Relaxed structures from a DFT study of a Si dangling bond (backed by three Si) near the interface of HfO2 on Si(001)

They can include metastable forms and reference structures, such as a clean host or a free molecule. Learned potentials proposed many of the starting structures, and made any amorphous part.

A reaction's end (ClH4Hf39O90Si104, net moment 1 μB), relaxed in r2SCAN:
238
Lattice="10.8885 0 0 0 10.8885 0 -0.3885 -0.5417 31.6355" pbc="T T T"
O 1.575 9.441 0.098
O 1.212 4.193 0.304
Si 7.683 8.471 0.386
Si 0.329 10.472 0.365
Si 5.485 10.833 0.509
Si 2.419 3.108 0.565
Si -0.006 5.238 0.643
Si 2.549 8.267 0.705
Si 5.901 5.005 0.762
H 9.026 0.163 0.861
Si 7.541 3.24 1.023
Si 9.329 9.692 1.613
Si 1.273 1.345 1.709
Si 4.013 4.145 1.934
Si 1.175 6.833 1.931
Si 6.755 6.862 1.904
Si 4.03 9.581 1.924
Si 6.608 1.373 2.025
Si 9.401 4.128 2.071
Si 2.606 0.062 3.207
Si 10.784 2.629 3.211
Si 10.69 8.23 3.217
Si 8.04 -0.011 3.273
Si 2.607 5.498 3.26
Si 5.344 8.172 3.268
Si 5.234 2.727 3.353
Si 8.087 5.567 3.365
Si 9.406 1.345 4.617
Si 1.246 4.062 4.563
Si 6.662 4.13 4.622
Si 3.942 6.847 4.631
Si 6.69 9.525 4.637
Si 1.207 9.576 4.553
Si 3.901 1.365 4.681
Si 9.434 6.896 4.697
Si 8.033 2.736 5.949
Si 2.556 8.205 5.946
Si 5.308 -0.001 5.976
Si 10.749 0 5.978
Si 2.56 2.744 6.004
Si 10.791 5.444 5.95
Si 5.291 5.468 5.989
Si 8.032 8.204 6.028
Si 1.198 1.375 7.335
Si 6.669 1.371 7.327
Si 9.4 4.097 7.299
Si 1.235 6.811 7.332
Si 6.662 6.826 7.338
Si 3.93 9.535 7.316
Si 3.937 4.098 7.355
Si 9.393 9.55 7.371
Si 2.574 0.01 8.66
Si 8.016 0.014 8.715
Si 5.303 2.721 8.696
Si 10.733 2.738 8.68
Si 2.581 5.455 8.718
Si 8.037 5.454 8.652
Si 5.279 8.17 8.68
Si 10.742 8.158 8.699
Si 3.91 1.353 10.04
Si 9.385 1.388 10.048
Si 6.685 4.109 10.011
Si 1.236 9.531 10.023
Si 1.201 4.078 10.063
Si 3.958 6.809 10.069
Si 9.377 6.785 10.053
Si 6.624 9.524 10.052
Si -0.114 0.019 11.364
Si 5.243 -0.01 11.407
Si 2.559 2.703 11.421
Si 8.035 2.775 11.379
Si 5.324 5.422 11.404
Si 10.737 5.434 11.432
Si 7.961 8.113 11.387
Si 2.581 8.176 11.394
Si 6.595 1.451 12.649
Si 9.369 9.519 12.606
Si 3.953 4.057 12.748
Si 1.257 6.792 12.748
Si 1.208 1.348 12.816
Si 9.38 4.082 12.819
Si 6.639 6.75 12.831
Si 3.898 9.508 12.812
Si 7.996 0.064 13.825
Si 10.698 8.165 13.973
Si 2.657 5.432 14.116
Si 2.553 -0.013 14.209
Si -0.118 2.744 14.19
Si 5.281 2.712 14.152
Si 8.005 5.383 14.227
Si 5.226 8.099 14.161
Si 6.691 9.607 15.16
Si 9.243 1.338 15.316
Si 9.48 6.777 15.424
Si 1.131 9.432 15.44
Si 1.321 4.104 15.532
Si 3.971 1.316 15.577
Si 6.605 4.031 15.626
Si 3.93 6.74 15.659
Si 8.111 8.342 16.434
Si 10.329 -0.281 16.55
Si 0.347 5.878 16.729
Si 1.988 7.633 16.674
Si 5.555 -0.012 16.755
Si 7.683 2.296 16.811
Si 2.914 2.967 16.902
Si 5.143 5.206 17.11
O 9.182 9.488 17.191
O 6.637 1.107 17.343
O 6.972 7.644 17.32
O 4.029 4.025 17.58
O 10.582 0.433 18.012
H 8.381 2.839 18.002
O 4.993 9.88 17.951
H 2.152 8.071 18.077
O -0.011 5.419 18.236
O 2.36 2.317 18.297
O 5.735 5.754 18.537
Hf 5.96 7.984 19.028
Hf 9.224 10.216 19.284
O 7.705 8.973 19.393
Hf 0.985 1.384 19.451
O 1.652 10.274 19.513
O 3.888 7.853 19.556
Hf 3.651 9.966 19.678
O 10.564 2.825 19.771
O 8.555 6.136 19.818
O 8.076 0.876 19.86
O 4.319 1.024 19.922
O 5.96 2.994 19.99
Hf 10.091 4.842 19.957
Hf 3.936 3.134 20.194
O 10.104 8.719 20.27
Hf 6.807 4.932 20.419
O 2.467 4.52 20.475
O 8.483 3.758 20.638
O 5.462 9.68 20.593
Hf 6.237 0.837 20.749
O 6.503 7.116 20.742
O 10.476 0.358 20.761
O 4.797 5.028 21.039
O 2.08 1.941 21.061
Hf 3.312 6.575 21.112
Hf 8.375 7.827 21.143
Hf 9.187 1.987 21.36
Hf 0.839 9.55 21.446
O 0.333 5.258 21.523
O 1.499 7.617 21.556
O 2.927 10.043 21.609
O 7.574 9.897 21.867
O 7.276 1.919 22.144
O 4.071 2.828 22.234
Hf 1.636 3.782 22.266
O 4.386 7.637 22.3
O 9.114 6.323 22.383
O -0.246 2.808 22.537
O 6.879 4.926 22.467
O 5.228 0.415 22.619
Hf 3.188 0.841 22.718
Hf 5.667 9.068 22.73
O 10.147 8.709 22.811
O 3.027 5.388 22.917
Hf 0.137 6.738 22.979
O 1.038 -0.294 23.243
Hf 5.014 4.486 23.218
O 7.4 7.955 23.228
O 9.216 0.74 23.324
O 2.016 2.222 23.655
Hf 8.596 9.743 23.677
Hf 6.746 1.476 24.048
O 0.84 5.01 24.03
Hf 7.8 5.998 23.982
Hf 0.183 1.45 24.059
O 1.617 7.68 24.319
O 6.083 3.273 24.413
O 3.265 -0.294 24.453
O 5.679 5.985 24.478
O 6.64 10.341 24.452
O 4.933 8.555 24.72
O 9.902 6.636 24.805
Hf 2.606 5.936 24.924
O 3.649 4.173 25.076
O 8.53 4.412 25.143
Hf 1.612 9.542 25.202
O 5.053 1.343 25.485
O 0.22 2.832 25.511
O 8.021 1.504 25.658
Hf 10.479 4.767 25.733
O 8.842 9.577 25.658
O 0.683 0.367 25.766
O 7.603 6.988 25.841
Hf 4.777 10.264 25.829
Hf 5.626 7.23 26.091
Hf 4.311 2.934 26.438
O 1.38 5.585 26.506
O 3.622 6.765 26.49
Hf 9.368 7.731 26.538
Hf 7.705 3.302 26.728
O 0.312 8.672 26.682
O 3.036 9.41 26.704
O 5.838 4.205 26.869
O 6.183 9.165 27.002
Hf 7.964 -0.131 27.203
Hf 0.409 1.802 27.331
O 2.428 2.677 27.339
O 9.692 3.338 27.305
O 9.874 5.956 27.472
O 9.758 0.463 27.838
O 6.972 1.692 27.814
O 4.419 0.33 27.867
Hf 2.232 6.591 28.083
O 6.02 6.748 28.137
O 8.857 8.856 28.177
O 1.381 0.187 28.493
O 7.771 4.367 28.617
Hf -0.125 9.681 28.632
O 4.66 2.944 28.731
Hf 3.057 9.885 28.651
O 3.598 5.284 28.755
Hf 5.79 4.877 28.855
O 1.613 8.399 28.921
Hf 9.978 4.572 28.985
O 6.931 -0.427 29.064
O 0.438 2.931 29.077
Hf 5.609 1.163 29.223
Hf 2.417 3.591 29.16
O 1.105 5.315 29.157
Hf 6.38 8.508 29.156
O 4.424 8.632 29.354
O 7.503 7.423 30.499
O 10.287 10.149 30.499
Cl 7.722 2.094 30.681
O 2.726 2.426 30.742
O 4.636 0.209 30.794
O 5.481 4.768 30.81
O 9.731 5.062 30.905
H 2.832 6.997 31.226
O 6.15 9.112 31.625
